Relaxed structures from a DFT study of interstitial H in amorphous In-Zn oxide (In:Zn = 1:1)

They can include metastable forms and reference structures, such as a clean host or a free molecule. Learned potentials proposed many of the starting structures, and made any amorphous part.

A periodic cell (HIn36O90Zn36, charge +1), relaxed in HSE06:
163
Lattice="12.8149 0 0 0 12.8149 0 0 0 12.8149" pbc="T T T"
O 11.147 11.896 0.306
O 1.105 11.611 0.442
O 3.013 9.287 0.522
In 5.215 12.628 0.603
In 9.639 10.493 0.746
O 6.42 1.525 0.799
Zn 4.881 8.97 0.853
O 8.717 3.589 1.236
Zn 7.566 5.136 1.287
In 4.605 5.535 1.312
O 0.681 6.337 1.31
O 5.616 10.734 1.294
Zn 11.764 2.023 1.407
O 3.822 3.512 1.49
O 11.504 3.932 1.482
O 8.279 6.923 1.454
In 10.398 7.15 1.536
Zn 12.585 12.332 1.626
In 8.307 0.941 1.736
O 5.517 7.452 1.824
O 10.758 9.114 1.841
Zn 2.147 10.482 1.752
O 8.589 11.739 2.038
In 2.294 2.033 2.128
O 4.098 0.894 2.314
O 0.381 1.206 2.369
O 10.176 1.454 2.545
In 5.511 2.542 2.468
O 6.148 4.599 2.504
Zn 1.617 7.273 2.718
Zn 6.936 10.95 2.682
In 12.684 4.967 2.861
Zn 7.248 7.807 2.857
O 1.118 9.1 2.949
In 9.843 3.584 2.977
O 3.358 6.235 2.971
O 10.721 5.943 3.125
O 12.036 11.527 3.233
O 1.502 3.581 3.307
Zn 12.015 9.564 3.327
O 7.168 1.59 3.424
O 2.537 11.511 3.409
Zn 4.657 7.491 3.651
O 7.581 9.463 3.759
Zn 10.556 12.766 3.804
Zn 4.082 12.637 4.006
O 11.557 3.498 4.15
O 0.872 6.113 4.309
Zn 2.401 9.717 4.332
O 5.95 11.8 4.27
Zn 0.185 2.203 4.369
O 8.527 4.455 4.416
In 2.802 4.781 4.381
In 6.412 4.878 4.516
O 6.405 6.969 4.473
O 4.149 9.043 4.535
O 4.642 3.668 4.56
In 0.742 12.159 4.567
Zn 9.761 6.113 4.745
O 1.76 1.141 4.775
O 11.181 9.641 5.094
O 9.181 12.252 5.138
In 7.287 0.447 5.2
O 11.88 0.58 5.202
In 9.164 9.837 5.179
In 5.779 9.992 5.356
O 9.193 7.656 5.724
O 1.224 10.453 5.717
O 4.397 0.836 5.76
Zn 5.117 2.625 6.14
Zn 11.271 3.57 6.062
O 7.125 2.315 6.261
O 2.787 5.636 6.289
In 0.616 5.893 6.397
Zn 2.559 1.158 6.481
O 0.277 3.805 6.5
O 10.24 5.19 6.455
In 7.214 7.347 6.479
Zn 12.49 9.482 6.526
O 7.527 9.732 6.486
In 8.494 3.886 6.55
O 6.721 5.189 6.561
In 10.598 0.258 6.809
O 4.634 10.629 7.007
O 10.109 2.326 7.059
O 12.384 7.557 7.148
Zn 2.671 10.417 7.1
Zn 3.7 7.188 7.266
O 5.445 7.982 7.313
Zn 4.891 12.496 7.274
O 6.907 12.698 7.251
In 10.344 6.996 7.575
O 2.445 8.6 7.74
O 2.512 12.351 7.654
O 9.827 11.404 7.766
Zn 0.258 2.401 7.888
O 2.261 2.644 7.861
Zn 7.902 11.176 7.859
O 12.29 0.598 8.148
O 5.123 3.044 8.065
Zn 2.63 4.603 8.085
Zn 5.632 4.973 8.191
O 8.261 6.817 8.217
O 12.736 10.27 8.36
In 6.897 1.792 8.462
Zn 5.371 9.521 8.465
O 8.256 3.723 8.614
O 1.048 5.736 8.56
O 3.954 5.872 8.774
In 0.944 12.11 8.926
O 4.975 0.531 9.047
In 1.084 7.867 9.042
O 10.176 8.602 8.966
In 3.534 1.938 9.313
In 9.955 2.646 9.263
O 7.218 9.972 9.338
In 10.876 10.496 9.257
O 8.748 0.956 9.358
Zn 8.237 8.382 9.352
O 12.015 3.068 9.474
O 10.646 5.885 9.453
H 11.648 0.137 9.603
Zn 12.382 5.059 9.577
In 8.406 5.437 9.87
O 6.24 5.493 10.015
O 4.636 10.182 10.183
O 1.664 0.989 10.265
Zn 4.787 12.136 10.435
O 11.46 12.353 10.386
O 6.66 2.261 10.637
O 1.371 10.866 10.624
O 3.714 3.398 10.698
In 4.484 6.646 10.709
O 2.659 7.768 10.74
O 0.045 7.537 10.797
Zn 7.713 0.47 10.911
Zn 5.572 3.869 10.885
In 10.749 7.599 10.85
O 8.588 7.238 10.96
In 0.533 2.53 11.15
O 9.374 3.854 11.112
O 10.922 9.723 11.339
In 2.974 9.777 11.354
In 6.564 10.035 11.354
O 0.265 4.619 11.479
O 6.435 12.08 11.579
Zn 10.577 0.531 11.902
O 5.702 8.11 11.86
In 12.541 10.823 11.881
Zn 2.055 0.189 12.11
In 1.316 6.452 12.144
O 3.737 12.169 12.061
O 11.634 2.121 12.247
In 7.765 2.929 12.294
In 11.028 4.323 12.33
O 8.828 1.029 12.445
O 3.388 5.679 12.38
Zn 3.178 3.55 12.48
O 10.806 6.367 12.55
Zn 7.563 7.622 12.548
O 6.323 4.571 12.641
O 8.113 9.536 12.625
O 1.863 2.072 12.813

A periodic cell (HIn36O90Zn36, charge -1), relaxed in r2SCAN:
163
Lattice="12.8149 0 0 0 12.8149 0 0 0 12.8149" pbc="T T T"
O 11.091 11.818 0.29
O 1.072 11.303 0.37
In 5.149 12.646 0.552
O 6.453 1.54 0.708
O 3.01 9.102 0.665
In 9.667 10.331 0.841
Zn 4.901 8.963 0.893
O 8.907 3.678 1.061
Zn 7.712 5.201 1.22
O 5.633 10.741 1.212
Zn 11.905 1.883 1.347
In 4.695 5.55 1.269
O 3.892 3.527 1.401
O 0.549 6.455 1.35
O 8.363 6.998 1.416
O 11.687 3.784 1.502
In 10.572 7.224 1.459
Zn 12.589 12.206 1.462
In 8.375 0.879 1.573
O 5.612 7.45 1.807
Zn 2.112 10.376 1.784
In 2.329 2.085 2.01
O 8.602 11.706 2.025
O 0.55 0.998 2.247
O 4.14 0.906 2.262
O 10.221 1.451 2.407
In 5.571 2.565 2.404
O 6.274 4.611 2.442
O 10.403 9.038 2.384
Zn 6.924 10.962 2.615
Zn 1.641 7.277 2.746
Zn 7.354 7.813 2.849
In 9.923 3.562 2.925
In 12.695 4.959 2.891
O 3.385 6.242 2.912
O 10.705 5.871 3.038
O 1.095 9.082 3.067
O 12.007 11.468 3.106
O 7.282 1.629 3.289
O 1.54 3.527 3.323
O 2.539 11.534 3.345
Zn 12.002 9.524 3.412
Zn 4.688 7.495 3.605
Zn 10.556 12.737 3.614
O 7.501 9.496 3.754
Zn 4.087 12.627 3.943
O 11.583 3.531 4.215
O 5.94 11.843 4.185
O 0.92 6.074 4.335
O 4.675 3.626 4.446
O 8.559 4.45 4.364
In 2.838 4.804 4.365
O 6.428 6.986 4.441
O 4.162 9.082 4.417
Zn 2.422 9.78 4.398
In 0.703 12.242 4.355
In 6.437 4.881 4.482
Zn 0.302 2.371 4.655
Zn 9.816 6.135 4.69
O 1.763 1.143 4.942
O 9.205 12.261 4.945
In 7.351 0.483 5.049
O 11.86 0.666 4.971
In 9.189 9.875 5.104
O 11.223 9.791 5.171
In 5.789 10.004 5.287
O 9.226 7.682 5.655
O 1.275 10.616 5.716
O 4.312 0.749 5.756
Zn 4.995 2.568 6.05
Zn 11.321 3.661 6.143
O 7.034 2.345 6.153
O 2.902 5.711 6.229
O 10.223 5.219 6.449
Zn 12.62 9.426 6.426
O 7.522 9.701 6.443
Zn 2.47 0.546 6.531
O 0.408 3.7 6.469
In 8.493 3.882 6.473
O 6.71 5.224 6.542
In 0.793 5.884 6.515
In 7.22 7.395 6.456
In 10.635 0.29 6.607
O 4.596 10.645 6.941
O 10.076 2.333 6.957
O 12.351 7.526 6.983
O 7.027 12.684 7.052
Zn 2.625 10.463 7.225
Zn 5.072 12.459 7.187
Zn 3.661 7.206 7.251
O 5.416 8.008 7.31
O 9.748 11.38 7.419
In 10.375 7.058 7.561
O 2.389 8.621 7.702
Zn 7.846 11.146 7.802
O 12.344 0.561 7.876
Zn 0.271 2.358 7.914
O 4.998 3.1 7.943
O 2.44 12.275 8.041
Zn 5.521 5.036 8.114
O 8.302 6.919 8.188
In 6.901 1.803 8.348
O 12.72 10.137 8.263
O 8.214 3.685 8.532
Zn 5.284 9.54 8.461
O 1.001 5.89 8.671
O 3.922 5.996 8.818
O 5.186 0.524 8.882
In 10.786 10.554 8.911
O 1.841 2.834 9.027
Zn 2.507 4.71 9.049
In 0.625 12.039 9.118
In 9.915 2.57 9.212
In 1.075 8.229 9.231
O 10.184 8.652 9.169
O 8.684 0.883 9.273
O 7.185 10.014 9.309
In 3.774 2.053 9.375
O 11.899 3.115 9.388
O 10.598 5.918 9.421
Zn 8.197 8.411 9.427
Zn 12.327 5.101 9.628
In 8.419 5.432 9.79
O 6.274 5.59 9.889
O 4.55 10.262 10.144
O 11.386 11.765 10.436
Zn 4.548 12.262 10.377
O 1.201 10.282 10.507
O 6.601 2.33 10.561
O 3.793 3.799 10.587
O 0.9 0.49 10.715
In 4.49 6.729 10.737
Zn 7.636 0.474 10.833
H 3.57 0.965 10.804
O 2.642 7.801 10.806
Zn 5.679 4.03 10.866
O 12.789 7.536 10.852
In 0.55 2.501 10.971
O 9.337 3.808 11.01
O 8.523 7.212 10.969
In 10.686 7.504 10.976
In 6.462 10.143 11.337
O 0.28 4.6 11.46
In 2.956 9.819 11.525
O 6.257 12.202 11.504
Zn 10.678 0.353 11.727
O 5.675 8.169 11.853
In 12.399 10.491 11.869
Zn 1.965 0.104 12.232
O 11.617 2.034 12.184
In 7.778 2.913 12.229
In 1.273 6.469 12.177
O 3.587 11.895 12.175
O 8.877 0.984 12.286
Zn 3.189 3.631 12.375
In 10.953 4.124 12.389
O 3.368 5.745 12.432
O 10.979 9.072 12.419
O 8.054 9.624 12.544
O 6.391 4.657 12.614
O 10.714 6.147 12.576
Zn 7.554 7.707 12.562
O 1.954 2.12 12.701

A periodic cell (HIn36O90Zn36, charge -1), relaxed in HSE06:
163
Lattice="12.8149 0 0 0 12.8149 0 0 0 12.8149" pbc="T T T"
O 11.114 11.868 0.286
O 1.086 11.355 0.364
In 5.163 12.625 0.543
O 3.029 9.144 0.638
O 6.446 1.502 0.708
In 9.69 10.355 0.76
Zn 4.914 8.977 0.895
O 8.808 3.617 1.151
Zn 11.853 1.917 1.331
Zn 7.648 5.159 1.263
In 4.646 5.548 1.315
O 0.624 6.367 1.344
O 5.626 10.756 1.26
O 3.882 3.519 1.404
O 8.306 6.959 1.426
O 11.617 3.823 1.483
In 10.461 7.15 1.497
Zn 12.609 12.233 1.483
In 8.365 0.888 1.586
O 5.567 7.444 1.825
Zn 2.101 10.379 1.769
In 2.318 2.088 1.995
O 8.625 11.708 1.981
O 0.515 1.063 2.228
O 10.468 9.028 2.23
O 4.119 0.91 2.25
O 10.203 1.446 2.426
In 5.566 2.545 2.37
O 6.207 4.594 2.476
Zn 6.962 10.967 2.622
Zn 1.618 7.246 2.763
In 9.9 3.55 2.935
In 12.689 4.932 2.879
Zn 7.3 7.804 2.857
O 3.377 6.226 2.958
O 1.097 9.064 3.042
O 10.697 5.858 3.071
O 12.025 11.465 3.109
O 7.236 1.596 3.297
O 1.541 3.518 3.319
Zn 11.988 9.518 3.371
O 2.523 11.524 3.353
Zn 4.674 7.483 3.644
Zn 10.543 12.716 3.621
O 7.517 9.486 3.753
Zn 4.085 12.625 3.927
O 11.574 3.504 4.188
O 5.943 11.837 4.201
O 0.894 6.044 4.325
O 8.536 4.425 4.378
In 2.814 4.788 4.388
O 4.167 9.08 4.445
Zn 2.417 9.765 4.372
In 0.688 12.191 4.398
O 4.649 3.649 4.505
In 6.416 4.86 4.505
O 6.418 6.957 4.456
Zn 0.277 2.315 4.584
Zn 9.789 6.107 4.718
O 1.731 1.1 4.932
O 11.844 0.624 4.98
O 9.185 12.249 4.958
In 7.345 0.477 5.064
O 11.191 9.751 5.132
In 9.17 9.859 5.115
In 5.785 10.016 5.29
O 9.197 7.668 5.663
O 1.263 10.57 5.713
O 4.305 0.754 5.759
Zn 5.002 2.565 6.076
Zn 11.312 3.651 6.114
O 7.043 2.333 6.18
O 2.867 5.73 6.227
Zn 12.581 9.409 6.428
O 7.513 9.705 6.435
Zn 2.478 0.549 6.52
O 0.386 3.724 6.465
In 8.482 3.873 6.491
O 10.203 5.197 6.46
In 0.773 5.887 6.506
In 7.211 7.378 6.462
In 10.64 0.299 6.627
O 6.716 5.213 6.552
O 12.306 7.495 6.922
O 4.6 10.643 6.943
O 10.075 2.331 6.962
O 7.019 12.687 7.064
Zn 2.62 10.449 7.222
Zn 5.066 12.463 7.19
Zn 3.655 7.203 7.269
O 5.423 7.995 7.308
O 9.775 11.406 7.459
In 10.364 7.04 7.558
O 2.385 8.617 7.737
O 12.37 0.588 7.848
Zn 7.868 11.151 7.787
Zn 0.273 2.396 7.913
O 5.018 3.096 7.975
O 2.429 12.261 8.017
Zn 5.549 5.033 8.148
O 8.302 6.906 8.188
O 12.71 10.153 8.261
In 6.905 1.798 8.365
Zn 5.309 9.539 8.447
O 8.229 3.702 8.551
O 1.013 5.901 8.65
O 3.948 6.004 8.837
O 5.174 0.536 8.886
In 10.797 10.552 8.944
O 1.861 2.844 9.024
Zn 2.52 4.726 9.026
O 10.198 8.652 9.129
In 0.623 12.061 9.08
In 9.917 2.596 9.211
O 8.689 0.92 9.286
In 1.118 8.24 9.282
O 7.206 10.004 9.301
In 3.786 2.071 9.407
O 11.895 3.128 9.396
O 10.606 5.933 9.428
Zn 8.226 8.404 9.415
Zn 12.347 5.128 9.615
In 8.435 5.446 9.804
O 6.292 5.593 9.924
O 4.575 10.245 10.146
O 11.405 11.833 10.397
Zn 4.592 12.254 10.375
O 1.22 10.276 10.502
O 6.635 2.335 10.576
O 3.807 3.824 10.593
O 0.942 0.495 10.676
In 4.5 6.721 10.757
O 0 7.473 10.839
O 2.662 7.799 10.831
Zn 7.641 0.496 10.858
H 3.628 1.039 10.865
In 0.561 2.491 10.949
Zn 5.695 4.021 10.885
O 9.367 3.841 11.039
O 8.554 7.22 10.969
In 10.713 7.536 10.96
In 6.483 10.123 11.31
O 0.293 4.591 11.452
In 2.979 9.831 11.509
O 6.289 12.169 11.505
Zn 10.679 0.393 11.726
In 12.43 10.602 11.838
O 5.683 8.166 11.85
O 3.615 11.908 12.147
Zn 2 0.127 12.207
O 11.635 2.068 12.162
In 7.814 2.928 12.235
In 1.296 6.459 12.184
O 10.957 9.225 12.204
O 8.882 1.008 12.304
In 11.041 4.177 12.33
Zn 3.199 3.629 12.373
O 3.387 5.752 12.445
Zn 7.558 7.7 12.549
O 6.393 4.614 12.632
O 10.745 6.193 12.578
O 8.032 9.619 12.567
O 1.952 2.131 12.689

A periodic cell (HIn36O90Zn36, charge -1), relaxed in r2SCAN:
163
Lattice="12.8149 0 0 0 12.8149 0 0 0 12.8149" pbc="T T T"
O 1.188 11.471 0.328
O 11.256 11.885 0.298
In 5.248 12.648 0.546
O 3.075 9.198 0.635
In 9.726 10.458 0.635
O 6.522 1.508 0.746
Zn 4.956 8.987 0.951
O 8.776 3.512 1.232
Zn 7.642 5.093 1.234
Zn 11.829 1.931 1.262
O 5.641 10.771 1.307
In 4.569 5.547 1.429
O 0.744 6.313 1.381
O 3.889 3.5 1.46
O 11.594 3.855 1.458
O 8.303 6.895 1.488
In 8.426 0.915 1.65
In 10.44 7.113 1.553
Zn 12.702 12.245 1.55
O 10.797 9.085 1.843
Zn 2.156 10.407 1.782
O 5.504 7.437 1.901
In 2.365 2.065 1.994
O 8.741 11.712 2.051
O 4.157 0.874 2.236
O 0.48 1.148 2.291
In 5.596 2.536 2.446
O 10.296 1.416 2.476
O 6.214 4.612 2.455
Zn 7.045 10.939 2.62
In 12.737 4.909 2.871
Zn 1.675 7.195 2.855
Zn 7.261 7.767 2.886
In 9.9 3.541 2.971
O 1.133 9.028 2.992
O 10.743 5.871 3.134
O 3.374 6.105 3.146
O 12.154 11.503 3.191
Zn 12.041 9.549 3.316
O 7.279 1.59 3.362
O 1.498 3.394 3.385
O 2.575 11.485 3.363
Zn 10.543 12.621 3.672
Zn 4.634 7.427 3.755
O 7.547 9.447 3.754
Zn 4.187 12.501 3.858
Zn 0.08 2.048 4.133
O 11.598 3.499 4.193
O 6.021 11.79 4.203
O 8.546 4.43 4.403
O 0.928 5.996 4.359
Zn 2.398 9.7 4.373
O 4.718 3.594 4.452
In 6.433 4.831 4.511
O 6.405 6.936 4.488
O 4.162 9.069 4.477
In 2.775 4.592 4.627
In 0.788 12.188 4.596
Zn 9.77 6.111 4.748
O 11.825 0.639 5.03
O 11.145 9.8 5.03
O 9.177 12.271 5.077
In 7.29 0.481 5.162
In 9.133 9.863 5.174
In 5.774 10.008 5.354
O 4.29 0.741 5.588
O 9.145 7.67 5.673
O 1.205 10.406 5.717
Zn 2.339 0.891 6.038
Zn 4.893 2.573 6.1
O 2.513 2.858 6.111
Zn 11.332 3.658 6.094
O 7.018 2.335 6.232
H 1.695 3.294 6.462
In 8.471 3.865 6.543
O 10.181 5.202 6.477
O 2.758 5.757 6.454
In 0.647 6.131 6.477
In 7.181 7.342 6.485
Zn 12.407 9.538 6.483
O 7.512 9.757 6.506
O 6.673 5.19 6.585
In 10.595 0.312 6.715
O 0.247 4.05 6.775
O 12.134 7.632 6.775
O 10.09 2.375 6.992
O 4.584 10.674 6.987
Zn 2.598 10.54 7.148
Zn 4.795 12.55 7.204
O 6.836 12.698 7.202
O 5.415 8.054 7.288
Zn 3.653 7.296 7.352
In 10.302 7.053 7.566
O 9.821 11.409 7.646
O 2.392 12.48 7.651
O 2.468 8.746 7.843
Zn 7.891 11.232 7.841
O 12.351 0.705 7.878
Zn 0.154 2.496 7.974
O 4.979 3.051 8.002
Zn 5.527 4.969 8.182
O 8.242 6.867 8.231
O 12.678 10.202 8.341
In 6.821 1.784 8.419
Zn 2.399 4.97 8.514
Zn 5.335 9.58 8.459
O 8.21 3.708 8.614
O 0.888 6.259 8.704
O 3.958 5.994 8.884
O 4.889 0.566 8.981
O 1.742 3.22 9.001
O 10.17 8.678 9.001
In 0.746 12.189 8.99
O 8.755 0.855 9.235
In 3.419 2.004 9.198
In 9.904 2.592 9.245
In 1.103 8.413 9.336
O 7.236 10.037 9.338
In 10.799 10.613 9.258
Zn 8.228 8.43 9.363
O 11.865 3.195 9.501
Zn 12.353 5.149 9.52
O 10.623 5.996 9.481
In 8.409 5.45 9.88
O 6.253 5.493 9.971
O 4.676 10.196 10.202
O 1.673 0.84 10.298
O 11.778 12.111 10.396
Zn 4.773 12.177 10.378
O 1.401 10.497 10.451
O 6.749 2.19 10.57
Zn 7.8 0.409 10.843
O 3.932 3.228 10.764
In 4.536 6.679 10.806
In 0.684 2.646 10.941
Zn 5.699 3.842 10.857
In 10.714 7.656 10.912
O 2.679 7.805 10.881
O 8.542 7.282 10.979
O 9.409 3.857 11.086
O 0.012 7.993 11.138
O 0.309 4.759 11.427
In 6.577 10.044 11.368
O 10.659 9.745 11.502
In 3.063 9.864 11.511
O 6.435 12.114 11.53
Zn 10.812 0.435 11.728
In 12.559 10.597 11.803
O 5.715 8.113 11.926
O 3.725 12.093 12.034
Zn 2.045 0.197 12.119
O 11.779 2.106 12.123
In 7.871 2.864 12.24
In 1.328 6.574 12.195
O 9.004 0.952 12.325
In 11.125 4.277 12.274
Zn 3.258 3.601 12.434
O 3.436 5.668 12.437
O 10.786 6.315 12.549
O 6.508 4.526 12.552
Zn 7.571 7.619 12.606
O 1.913 2.12 12.725
O 7.998 9.547 12.786

A periodic cell (HIn36O90Zn36, charge -1), relaxed in HSE06:
163
Lattice="12.8149 0 0 0 12.8149 0 0 0 12.8149" pbc="T T T"
O 1.173 11.511 0.342
O 11.241 11.904 0.308
In 5.255 12.637 0.54
O 3.081 9.228 0.604
In 9.732 10.46 0.639
O 6.509 1.487 0.746
Zn 4.951 8.988 0.934
Zn 7.617 5.069 1.24
Zn 11.795 1.955 1.263
O 8.719 3.458 1.289
O 5.662 10.769 1.283
O 11.558 3.878 1.448
O 0.797 6.258 1.368
O 3.882 3.508 1.47
In 4.503 5.561 1.488
O 8.274 6.883 1.472
In 10.395 7.116 1.553
Zn 12.689 12.262 1.578
In 8.407 0.931 1.664
Zn 2.149 10.413 1.761
O 5.459 7.44 1.915
O 10.756 9.077 1.86
In 2.354 2.078 1.989
O 8.711 11.724 2.007
O 4.138 0.89 2.228
O 0.462 1.183 2.267
In 5.59 2.531 2.421
O 6.173 4.612 2.448
O 10.274 1.419 2.487
Zn 7.041 10.944 2.628
In 12.729 4.896 2.861
Zn 1.638 7.182 2.866
Zn 7.228 7.756 2.876
In 9.896 3.541 2.973
O 1.123 9.022 2.975
O 10.738 5.884 3.124
O 3.356 6.115 3.195
O 12.16 11.516 3.218
Zn 12.028 9.562 3.315
O 2.591 11.467 3.345
O 7.227 1.565 3.368
O 1.504 3.405 3.377
O 7.554 9.436 3.732
Zn 10.541 12.644 3.709
Zn 4.633 7.432 3.789
Zn 4.177 12.518 3.855
Zn 0.077 2.029 4.129
O 11.596 3.495 4.174
O 6.01 11.78 4.214
Zn 2.395 9.709 4.344
O 8.54 4.415 4.402
O 0.894 5.98 4.356
O 4.721 3.621 4.473
In 6.439 4.824 4.502
O 6.408 6.917 4.488
O 4.156 9.061 4.528
In 2.767 4.583 4.64
In 0.8 12.194 4.618
Zn 9.773 6.104 4.75
O 11.117 9.782 5.031
O 11.797 0.643 5.056
In 9.115 9.832 5.144
O 9.151 12.27 5.089
In 7.277 0.472 5.172
In 5.758 10.023 5.369
O 4.302 0.749 5.6
O 9.128 7.658 5.676
O 1.202 10.391 5.705
Zn 2.345 0.899 6.019
Zn 4.914 2.575 6.101
O 2.51 2.878 6.118
Zn 11.322 3.655 6.077
O 7.042 2.324 6.248
O 2.74 5.77 6.441
H 1.682 3.298 6.453
In 8.47 3.868 6.548
O 10.173 5.199 6.473
In 0.631 6.113 6.466
In 7.179 7.328 6.485
Zn 12.409 9.521 6.471
O 7.507 9.764 6.478
O 6.686 5.185 6.575
In 10.593 0.322 6.735
O 0.236 4.039 6.765
O 12.12 7.611 6.766
O 10.088 2.382 6.999
O 4.583 10.673 7
Zn 2.584 10.533 7.15
Zn 4.776 12.551 7.22
O 6.827 12.701 7.215
O 5.427 8.038 7.293
Zn 3.651 7.298 7.365
In 10.299 7.045 7.568
O 9.828 11.443 7.687
O 2.389 12.466 7.661
Zn 7.9 11.227 7.822
O 12.35 0.708 7.887
O 2.474 8.747 7.877
Zn 0.16 2.501 7.985
O 5.002 3.05 8.008
Zn 5.544 4.972 8.186
O 8.252 6.875 8.226
O 12.698 10.216 8.332
In 6.833 1.778 8.418
Zn 2.404 4.967 8.483
Zn 5.349 9.577 8.454
O 8.227 3.736 8.617
O 0.894 6.242 8.668
O 3.964 5.985 8.89
O 4.872 0.58 8.992
O 1.759 3.212 9.01
O 10.193 8.682 9.012
In 0.748 12.2 8.977
O 8.765 0.893 9.239
In 3.442 2.034 9.21
In 9.907 2.619 9.235
In 10.837 10.603 9.243
In 1.119 8.377 9.345
O 7.234 10.022 9.331
Zn 8.256 8.432 9.369
O 11.867 3.196 9.506
Zn 12.363 5.157 9.519
O 10.628 5.998 9.472
In 8.416 5.46 9.88
O 6.26 5.509 9.975
O 4.676 10.195 10.207
O 1.654 0.837 10.304
O 11.762 12.117 10.389
Zn 4.773 12.177 10.382
O 1.376 10.468 10.481
O 6.78 2.195 10.558
Zn 7.8 0.426 10.848
O 3.96 3.229 10.776
In 4.547 6.672 10.808
In 0.679 2.632 10.938
Zn 5.731 3.837 10.854
In 10.739 7.646 10.912
O 2.701 7.787 10.891
O 8.574 7.272 10.972
O 9.442 3.873 11.09
O 0.034 7.848 11.07
O 0.325 4.736 11.424
In 6.579 10.052 11.354
O 10.745 9.715 11.535
In 3.063 9.85 11.485
O 6.44 12.109 11.515
Zn 10.805 0.454 11.735
In 12.559 10.684 11.814
O 5.726 8.121 11.913
O 3.733 12.108 12.04
Zn 2.062 0.215 12.123
O 11.782 2.118 12.122
In 7.919 2.865 12.227
In 1.344 6.543 12.187
O 8.999 0.967 12.334
In 11.156 4.301 12.258
Zn 3.272 3.605 12.437
O 3.466 5.671 12.45
O 6.595 4.501 12.506
O 10.798 6.326 12.566
Zn 7.586 7.632 12.581
O 1.921 2.137 12.722
O 8.04 9.557 12.715

A periodic cell (In36O90Zn36), relaxed in r2SCAN:
162
Lattice="12.8149 0 0 0 12.8149 0 0 0 12.8149" pbc="T T T"
O 7.971 9.518 0.024
O 1.179 11.474 0.343
O 11.242 11.842 0.262
In 9.71 10.441 0.645
In 5.258 12.624 0.55
O 6.518 1.48 0.717
O 3.102 9.267 0.711
Zn 4.983 9.004 0.992
O 8.685 3.397 1.329
Zn 7.635 5.041 1.329
Zn 11.905 1.971 1.353
O 3.901 3.497 1.436
In 4.564 5.553 1.427
O 0.665 6.385 1.385
O 5.632 10.791 1.391
O 11.566 3.878 1.459
O 8.311 6.842 1.501
In 10.454 7.032 1.498
Zn 12.667 12.327 1.477
In 8.443 0.965 1.648
O 10.752 9.01 1.818
Zn 2.112 10.457 1.822
O 5.544 7.43 1.896
In 2.371 2.08 1.997
O 8.765 11.745 2.077
O 4.15 0.87 2.271
O 0.533 1.108 2.438
In 5.611 2.517 2.37
O 10.325 1.428 2.504
O 6.154 4.587 2.51
Zn 7.064 10.978 2.66
Zn 1.652 7.249 2.824
In 12.72 4.943 2.874
Zn 7.298 7.775 2.893
In 9.925 3.545 3.001
O 1.124 9.094 3.034
O 11.994 11.426 3.002
O 10.714 5.852 3.142
O 3.355 6.182 3.116
O 1.525 3.517 3.278
Zn 11.965 9.475 3.271
O 7.24 1.556 3.359
O 2.46 11.608 3.484
Zn 10.477 12.588 3.603
Zn 4.656 7.466 3.726
O 7.555 9.464 3.776
Zn 4.184 12.554 3.911
Zn 0.209 2.142 4.346
O 11.629 3.513 4.254
O 5.999 11.817 4.264
O 8.489 4.414 4.38
O 0.916 6.053 4.378
O 4.18 9.134 4.407
Zn 2.414 9.713 4.421
In 0.57 11.961 4.446
In 6.359 4.825 4.548
O 6.403 6.939 4.491
O 4.579 3.638 4.568
In 2.712 4.688 4.576
Zn 9.688 6.114 4.721
O 11.946 0.509 4.983
O 11.184 9.875 5.029
O 9.219 12.301 5.096
In 7.334 0.478 5.168
In 9.157 9.864 5.206
In 5.798 9.993 5.365
O 4.171 0.744 5.688
O 9.134 7.697 5.659
O 1.2 10.449 5.741
O 1.44 2.279 5.862
Zn 4.94 2.538 6.105
Zn 11.296 3.754 6.131
O 6.98 2.32 6.217
Zn 2.339 0.79 6.42
In 8.436 3.837 6.526
O 10.045 5.225 6.454
O 2.755 5.661 6.478
In 0.702 6.245 6.524
In 7.181 7.322 6.488
Zn 12.391 9.552 6.534
O 7.53 9.783 6.528
O 6.645 5.175 6.606
In 10.68 0.292 6.696
O 12.092 7.658 6.743
O 10.088 2.34 6.933
O 4.601 10.654 6.999
O 12.72 4.404 7.188
O 5.406 8.067 7.244
Zn 2.629 10.439 7.19
Zn 4.875 12.514 7.225
O 6.869 12.709 7.215
Zn 3.677 7.246 7.366
Zn 0.394 2.504 7.628
In 10.284 7.042 7.55
O 9.866 11.402 7.643
O 2.378 8.633 7.728
O 2.388 12.294 7.755
O 12.404 0.718 7.858
Zn 7.938 11.25 7.861
O 4.957 3.028 8
Zn 5.526 4.938 8.221
O 8.221 6.856 8.236
O 12.677 10.174 8.387
In 6.837 1.783 8.457
Zn 5.395 9.569 8.461
O 8.225 3.654 8.607
Zn 2.377 4.982 8.593
O 0.928 6.331 8.79
O 1.8 3.178 8.906
O 3.969 5.994 8.903
O 4.899 0.546 8.998
O 10.167 8.655 8.987
In 0.705 12.178 9.043
In 9.947 2.528 9.199
Zn 12.304 5.016 9.154
O 8.736 0.829 9.256
In 3.476 2.014 9.294
O 7.257 10.028 9.342
In 10.781 10.59 9.291
O 10.63 5.966 9.444
In 1.124 8.43 9.374
Zn 8.236 8.406 9.382
O 11.88 3.099 9.531
In 8.433 5.419 9.869
O 6.268 5.469 9.994
O 4.683 10.158 10.204
O 1.726 0.83 10.298
Zn 4.784 12.132 10.379
O 11.787 12.095 10.411
O 1.423 10.493 10.476
O 6.723 2.191 10.601
O 3.907 3.33 10.784
In 4.531 6.68 10.827
Zn 7.793 0.406 10.882
In 0.679 2.608 10.861
Zn 5.699 3.855 10.943
In 10.737 7.621 10.882
O 2.685 7.826 10.908
O 8.557 7.255 10.987
O 9.442 3.839 11.081
O 0.011 8.079 11.212
O 0.404 4.7 11.434
In 6.595 10.008 11.37
O 10.614 9.731 11.474
O 6.442 12.076 11.542
In 3.078 9.868 11.56
Zn 10.833 0.44 11.747
In 12.553 10.523 11.813
O 5.716 8.098 11.945
O 3.734 12.075 12.042
Zn 2.054 0.187 12.131
O 11.846 2.063 12.194
In 7.915 2.885 12.227
In 11.228 4.237 12.191
In 1.285 6.552 12.176
O 9.019 0.963 12.33
Zn 3.151 3.645 12.442
O 3.409 5.693 12.461
O 10.831 6.263 12.495
O 6.528 4.53 12.608
Zn 7.574 7.574 12.618
O 1.909 2.09 12.741
